Relaxed surfaces of PdSc7Bi7HfSr16O48 (P-1)

Miller indices refer to the conventional cell with roughly a = 11.5 Å, b = 11.6 Å, c = 8.2 Å, alpha = 90.0°, beta = 90.0°, gamma = 90.0°. A slab's termination, or an adsorbate's site, needn't be the most stable one. Unless it was free, the lattice is the bulk crystal's, which may come from another functional.

A (11-1) slab (14 Bi, 2 Hf, 96 O, 2 Pd, 14 Sc and 32 Sr atoms), relaxed in r2SCAN with the first 64 atoms held:
160
Lattice="14.1604 0 0 4.7527 13.42 0 0 0 26.6655" pbc="T T F"
O 13.005 1.663 11.469
O 8.269 8.389 11.508
Sr 10.658 0.164 11.793
Sr 8.255 3.577 11.798
Sr 6.022 6.866 11.781
Sr 17.666 10.253 11.797
O 12.659 11.48 11.832
Bi 0 0 11.888
Sc 7.08 0 11.888
O 6.254 1.94 11.945
Bi 4.73 3.368 11.907
Sc 11.791 3.385 11.899
O 3.196 4.778 11.869
Sc 2.376 6.71 11.888
Hf 9.457 6.71 11.888
O 15.717 8.642 11.908
Sc 7.122 10.035 11.878
Bi 14.183 10.051 11.87
Sr 1.247 3.167 11.98
Sr 12.891 6.554 11.995
Sr 10.658 9.843 11.979
Sr 8.255 13.256 11.984
O 10.644 5.031 12.268
O 5.909 11.757 12.308
O 3.482 2.06 13.118
O 13.363 4.143 13.068
O 3.933 7.327 13.15
O 12.999 8.851 13.089
O 8.618 10.905 13.074
O 17.398 12.716 13.109
O 8.603 0.593 13.188
O 7.964 5.97 13.151
O 10.974 2.391 13.547
O 10.336 7.717 13.478
O 15.037 10.963 13.535
O 0.823 1.134 13.554
O 5.532 4.208 13.627
O 15.403 6.215 13.598
O 6.283 9.117 13.571
O 10.638 12.96 13.557
O 8.255 3.331 14.334
O 3.56 10.049 14.331
Sr 5.958 1.815 14.656
Sc 7.096 5.04 14.747
Sr 3.53 5.235 14.719
Sr 15.35 8.546 14.713
O 7.824 13.176 14.75
Pd 2.363 1.666 14.777
Bi 9.444 1.666 14.777
O 1.656 3.577 14.804
Sr 10.628 4.886 14.798
Bi 14.171 5.007 14.775
O 12.653 6.434 14.76
Sr 8.29 8.207 14.841
Bi 4.74 8.376 14.777
Sc 11.82 8.376 14.777
O 10.987 10.319 14.795
Sr 5.949 11.518 14.835
Bi 9.469 11.746 14.78
Sc 16.544 11.713 14.808
Sr 13.012 11.867 14.756
Sr 12.929 1.518 14.899
O 10.633 0.002 15.22
O 5.92 6.704 15.223
O 5.934 9.575 7.808
O 10.814 2.74 7.854
O 15.682 5.957 7.882
O 11.009 12.71 7.885
O 0.759 0.741 8.023
O 10.186 7.404 8.034
O 15.063 10.841 8.025
O 5.466 3.98 8.094
O 12.953 6.705 8.631
O 8.231 13.399 8.598
Sr 5.939 11.914 8.73
Sr 10.562 5.17 8.842
Sr 5.871 1.689 8.904
Sr 12.958 1.68 8.924
Sr 15.327 8.297 8.932
Sc 2.164 1.522 9.012
Bi 9.529 1.75 9.024
O 8.019 3.147 8.978
Sr 3.485 4.84 9.044
Sc 6.838 4.911 9.022
Bi 14.257 5.152 9.044
O 6.162 6.901 9.021
Sc 11.597 8.21 9.021
Sr 8.255 8.357 8.992
Bi 4.802 8.49 9.035
Sr 12.951 11.606 9.04
Bi 9.576 11.877 9.023
O 10.953 0.107 9.087
Pd 16.394 11.629 9.105
O 17.26 9.809 9.207
O 10.699 10.116 9.242
O 1.223 3.387 9.274
O 8.215 0.484 10.031
O 12.66 4.191 9.982
O 3.454 7.211 9.967
O 7.968 10.909 9.962
O 13.38 9.293 10.085
O 3.849 2.484 10.216
O 8.573 5.772 10.212
O 18.114 12.401 10.157
O 14.975 6.044 10.727
O 10.291 12.747 10.713
O 1.558 0.787 10.777
O 10.29 2.493 10.763
O 6.006 4.586 10.819
O 10.984 7.522 10.758
O 5.56 9.223 10.773
O 15.579 11.367 10.833
O 12.89 3.793 15.846
O 3.164 7.546 15.837
O 8.15 10.526 15.811
O 18.112 12.576 15.832
O 7.875 0.84 15.857
O 3.924 2.222 15.894
O 8.599 5.828 15.902
O 13.329 9.187 15.887
O 1.142 1.31 16.448
O 10.271 2.708 16.403
O 5.534 9.414 16.433
O 15.055 5.831 16.48
O 15.688 10.875 16.491
O 10.344 12.587 16.479
O 6.174 4.119 16.619
O 10.628 7.873 16.565
O 3.524 4.964 17.417
O 13.057 11.726 17.492
O 12.716 1.484 17.6
Bi 4.592 3.178 17.616
Sr 15.4 3.527 17.598
Bi 9.339 6.612 17.637
Sc 2.55 6.89 17.644
O 7.968 8.208 17.602
Hf 14.028 9.879 17.563
Sc 7.361 10.193 17.637
Sr 10.761 10.209 17.643
O 6.262 12.042 17.644
Bi 18.814 13.308 17.589
Sc 7.334 0.128 17.655
Sc 12.054 3.501 17.656
O 10.889 5.246 17.706
Sr 15.382 13.265 17.739
Sr 8.262 3.227 17.844
Sr 5.931 6.644 17.751
Sr 13.018 6.715 17.816
Sr 17.623 9.907 17.806
Sr 8.367 13.406 17.757
O 15.41 8.417 17.914
O 5.947 1.682 18.044
O 8.733 1.006 18.582
O 13.421 4.366 18.595
O 3.989 7.676 18.586
O 12.65 9.025 18.624
O 8.725 11.079 18.564
O 3.155 2.339 18.737
O 17.572 12.238 18.749
O 8.084 5.569 18.806

A (1-11) slab (14 Bi, 2 Hf, 96 O, 2 Pd, 14 Sc and 32 Sr atoms), relaxed in r2SCAN with the first 64 atoms held:
160
Lattice="14.1459 0 0 -4.7425 13.4236 0 0 0 26.6567" pbc="T T F"
O 8.259 1.685 11.445
O -1.195 8.365 11.495
Sr 10.581 0.139 11.721
Sr 1.135 6.899 11.748
Sr -1.133 3.524 11.81
Sr 3.49 10.205 11.78
O 8.598 11.491 11.798
O 0.812 1.911 11.86
Sr 5.845 3.154 11.928
Sc 2.356 3.339 11.869
Bi 9.429 3.339 11.869
O 3.899 4.767 11.878
Sc -2.349 6.721 11.852
Bi 4.715 6.683 11.871
O 5.517 8.611 11.94
Hf -0.016 10.051 11.869
Sc 7.057 10.051 11.869
Sc 2.318 13.381 11.886
Bi 9.4 13.418 11.867
Sr 8.277 6.539 12.017
Sr 10.625 9.896 11.958
Sr -1.166 13.202 11.989
O 1.164 11.736 12.243
O 10.598 4.993 12.293
O 7.807 4.191 13.045
O 12.61 0.603 13.129
O 3.591 2.129 13.076
O -0.821 5.963 13.086
O 8.256 8.834 13.088
O -1.495 10.846 13.09
O 3.883 12.686 13.09
O 3.209 7.294 13.175
O 6.274 1.065 13.482
O 10.254 2.377 13.503
O 10.906 7.69 13.501
O 0.86 9.103 13.514
O -3.581 12.941 13.526
O 1.521 4.176 13.59
O 5.912 6.259 13.643
O 6.254 10.935 13.591
O -1.176 3.328 14.334
O 3.548 10.028 14.316
Sr 1.137 1.774 14.713
Sr 3.547 5.191 14.695
O 8.612 6.343 14.731
Sc 2.319 8.378 14.743
Sr 5.824 8.549 14.652
Sr 8.284 11.931 14.747
O -0.827 13.159 14.742
Bi 4.74 1.646 14.753
Sc 11.821 1.639 14.777
O 5.528 3.674 14.789
Sr 10.593 4.827 14.824
Bi -0.003 5.009 14.76
Pd 7.07 5.009 14.76
Sr -1.143 8.244 14.806
Bi 9.4 8.371 14.766
O 10.225 10.282 14.778
Sr 1.113 11.51 14.772
Sc -2.374 11.72 14.76
Bi 4.699 11.72 14.76
Sr 8.316 1.468 14.868
O 1.17 6.689 15.185
O 5.849 13.413 15.204
O 1.422 4.045 7.842
O 6.212 10.988 7.773
O 6.267 0.772 7.867
O 11.002 7.467 7.902
O 10.441 2.794 8.015
O 5.434 6.039 8.043
O 0.878 9.591 7.978
O -3.95 12.698 7.992
O 8.32 6.609 8.567
O -1.175 13.404 8.586
Sr 10.509 5.121 8.768
Sr 0.983 11.796 8.82
Sr 1.064 1.493 8.855
Sr 8.259 1.807 8.918
Sr 5.743 8.256 8.923
Sr -1.129 8.602 8.948
Bi 4.812 1.565 9.005
O -0.963 3.037 9.004
Bi 0.081 4.944 9.014
Sr 3.515 4.981 9.008
Sc 6.842 5.219 8.986
O 0.85 6.865 8.99
Bi 9.517 8.253 9.014
Sc 2.132 8.59 8.976
O 3.795 9.848 8.973
Bi 4.813 11.674 8.999
Sr 8.323 11.655 8.982
Sc -2.551 11.901 9.01
Pd 11.634 1.775 9.093
O 10.211 0.322 9.181
O 5.922 3.352 9.227
O 10.57 10.05 9.254
O 3.219 2.56 9.917
O 7.88 9.203 9.906
O 3.172 12.453 10.01
O 12.964 0.451 10.102
O 8.633 4.215 10.147
O -1.578 5.639 10.076
O 3.579 7.198 10.175
O -0.908 10.932 10.161
O 5.537 0.791 10.747
O 1.095 4.548 10.743
O 6.302 6.017 10.727
O 1.489 9.215 10.732
O 5.782 11.223 10.734
O -3.183 12.771 10.686
O 11.097 2.416 10.828
O 10.212 7.464 10.755
O 3.19 2.47 15.827
O 8.302 3.777 15.76
O -1.564 5.893 15.803
O -1.084 10.506 15.843
O 3.12 12.564 15.806
O 13.313 0.838 15.862
O 3.892 7.58 15.871
O 7.825 9.036 15.899
O 5.921 1.187 16.408
O 10.533 7.854 16.444
O 10.916 2.72 16.463
O 0.852 4.115 16.455
O 6.315 5.837 16.522
O 5.52 10.753 16.45
O -3.256 12.52 16.546
O 1.532 9.368 16.559
O 3.624 4.983 17.408
O 8.241 11.72 17.403
Sr 5.824 3.402 17.544
Hf 14.003 0.114 17.551
O 8.583 1.496 17.608
Sc 2.548 3.09 17.63
Bi 9.275 3.451 17.587
O 10.338 5.24 17.613
Sc -2.158 6.507 17.624
Bi 4.613 6.791 17.591
O -0.868 8.18 17.615
Sc 7.295 9.908 17.622
Bi -0.138 10.129 17.604
Sr 10.543 10.173 17.56
O 0.902 11.95 17.612
Sc 2.527 13.209 17.621
Sr 3.542 0.019 17.691
Sr 1.114 6.552 17.734
Sr 8.323 6.846 17.726
Sr 5.86 13.269 17.787
O 1.163 1.641 17.898
Sr -1.057 3.22 17.871
Sr 3.624 9.966 17.852
O 5.968 8.242 18.062
O 3.97 2.257 18.537
O 12.588 0.93 18.621
O -0.901 5.491 18.592
O 8.679 9.069 18.583
O 3.794 12.206 18.594
O 7.861 4.29 18.717
O 3.16 7.603 18.729
O -1.54 10.969 18.757

A (111) slab (14 Bi, 2 Hf, 96 O, 2 Pd, 14 Sc and 32 Sr atoms), relaxed in r2SCAN with the first 64 atoms held:
160
Lattice="14.1459 0 0 4.6921 13.3876 0 0 0 26.7336" pbc="T T F"
O 12.994 1.799 11.47
O 8.231 8.48 11.47
Sr 15.248 3.308 11.777
Sr 12.977 6.697 11.826
Sr 10.599 9.99 11.819
Sr 8.266 13.306 11.802
Sc 7.078 0.083 11.904
Bi 14.144 0.107 11.898
O 5.512 1.555 11.9
Bi 4.686 3.452 11.907
Sc 11.759 3.452 11.907
O 3.861 5.348 11.914
Bi 9.375 6.796 11.916
Sc 16.44 6.821 11.91
O 14.981 8.247 11.917
Sc 7.032 10.146 11.907
Hf 14.105 10.146 11.907
O 13.229 12.044 11.897
Sr 10.541 0.206 11.988
Sr 8.27 3.596 12.037
Sr 5.799 6.985 12.012
Sr 17.611 10.301 11.996
O 10.524 5.105 12.344
O 5.833 11.811 12.345
O 8.228 1.317 13.14
O 13.302 4.163 13.146
O 7.841 5.991 13.058
O 3.523 8.02 13.12
O 8.573 10.933 13.116
O 17.33 12.745 13.124
O 3.065 2.865 13.236
O 12.625 9.491 13.209
O 10.924 2.387 13.498
O 5.855 3.919 13.55
O 6.229 9.103 13.539
O 15.651 5.919 13.636
O 10.199 7.749 13.572
O 15.285 10.671 13.552
O 10.881 12.663 13.631
O 0.786 1.098 13.668
O 3.485 0.201 14.289
O 12.953 6.809 14.373
Sr 15.234 8.373 14.631
Sr 5.85 1.648 14.681
Sr 3.534 4.936 14.746
Sr 12.954 11.629 14.69
Pd 2.327 1.796 14.806
Bi 9.4 1.796 14.806
O 8.582 3.722 14.787
Bi 14.118 5.135 14.797
Sc 7.055 5.17 14.82
O 5.489 6.561 14.813
Bi 4.673 8.49 14.806
Sc 11.746 8.49 14.806
O 3.858 10.419 14.799
Bi 9.375 11.844 14.815
Sc 16.438 11.809 14.792
O 14.91 13.257 14.825
Sr 12.951 1.943 14.931
Sr 10.538 5.35 14.922
Sr 5.813 12.043 14.866
Sr 8.259 8.606 14.981
O 10.539 10.17 15.239
O 15.316 3.39 15.323
O 10.872 2.697 7.86
O 15.652 6.024 7.879
O 6.232 9.214 7.888
O 10.924 12.761 7.901
O 5.548 4.202 8.019
O 10.314 7.303 8.011
O 14.867 10.818 8.042
O 0.828 0.552 8.073
O 8.233 3.57 8.528
O 3.577 10.171 8.642
Sr 10.45 5.086 8.754
Sr 5.698 11.698 8.793
Sr 12.96 1.64 8.935
Sr 5.8 1.887 8.941
Sr 8.314 8.275 8.922
O 3.774 0.357 8.99
Sc 2.107 1.568 9.011
O 15 3.256 9.015
Bi 14.241 5.202 9.029
O 13.18 7.001 9.033
Sc 11.577 8.311 9.028
Sr 15.138 8.625 9.001
O 10.241 9.971 9.023
Sc 16.256 11.628 9.038
Bi 9.508 11.91 9.029
Bi 9.486 1.881 9.054
Pd 6.915 4.971 9.095
Sr 3.543 5.211 9.084
Bi 4.761 8.537 9.057
Sr 12.971 11.813 9.092
O 10.601 0.127 9.279
O 5.759 6.618 9.459
O 7.888 0.954 9.983
O 3.169 7.601 9.983
O 12.581 4.409 10.06
O 8.55 5.869 10.147
O 7.824 11.168 10.066
O 3.582 2.98 10.191
O 12.964 9.6 10.208
O 17.984 12.586 10.209
O 6.361 4.003 10.657
O 15.626 10.845 10.718
O 10.212 2.662 10.777
O 15.228 5.597 10.776
O 10.914 7.622 10.802
O 5.483 9.324 10.787
O 10.469 12.317 10.786
O 1.565 0.977 10.853
O 3.868 2.578 15.824
O 7.825 1.116 15.947
O 12.571 4.273 15.865
O 8.291 6.31 15.916
O 3.079 7.773 15.907
O 13.309 9.318 15.895
O 7.817 10.979 15.861
O 17.707 13.03 15.927
O 1.629 0.694 16.414
O 10.596 2.273 16.476
O 14.962 5.995 16.501
O 10.889 7.554 16.519
O 5.797 9.004 16.507
O 10.195 12.818 16.464
O 6.086 4.245 16.587
O 15.609 11.015 16.716
O 12.935 11.859 17.429
O 3.498 5.139 17.485
Sr 10.525 0.054 17.648
Hf 9.179 6.691 17.629
Bi 13.996 0.06 17.657
Sc 7.252 0.32 17.678
O 13.345 2.008 17.68
Bi 4.529 3.327 17.651
Sc 11.899 3.695 17.685
O 10.363 4.989 17.665
Sr 5.811 6.741 17.688
Sc 2.513 7.032 17.666
O 8.456 8.61 17.683
Bi 14.001 10.059 17.654
Sc 7.279 10.302 17.697
O 5.677 11.71 17.697
Sr 8.29 3.434 17.809
Sr 15.214 3.697 17.844
Sr 12.954 6.897 17.811
Sr 3.613 10.095 17.758
Sr 10.512 10.161 17.757
Sr 3.61 0.137 17.897
O 15.221 8.441 18.039
O 5.794 1.772 18.093
O 8.639 1.158 18.631
O 3.904 7.867 18.619
O 8.559 11.311 18.644
O 13.188 4.686 18.657
O 7.815 5.782 18.657
O 3.064 2.505 18.751
O 12.565 9.252 18.803
O 17.293 12.584 18.804
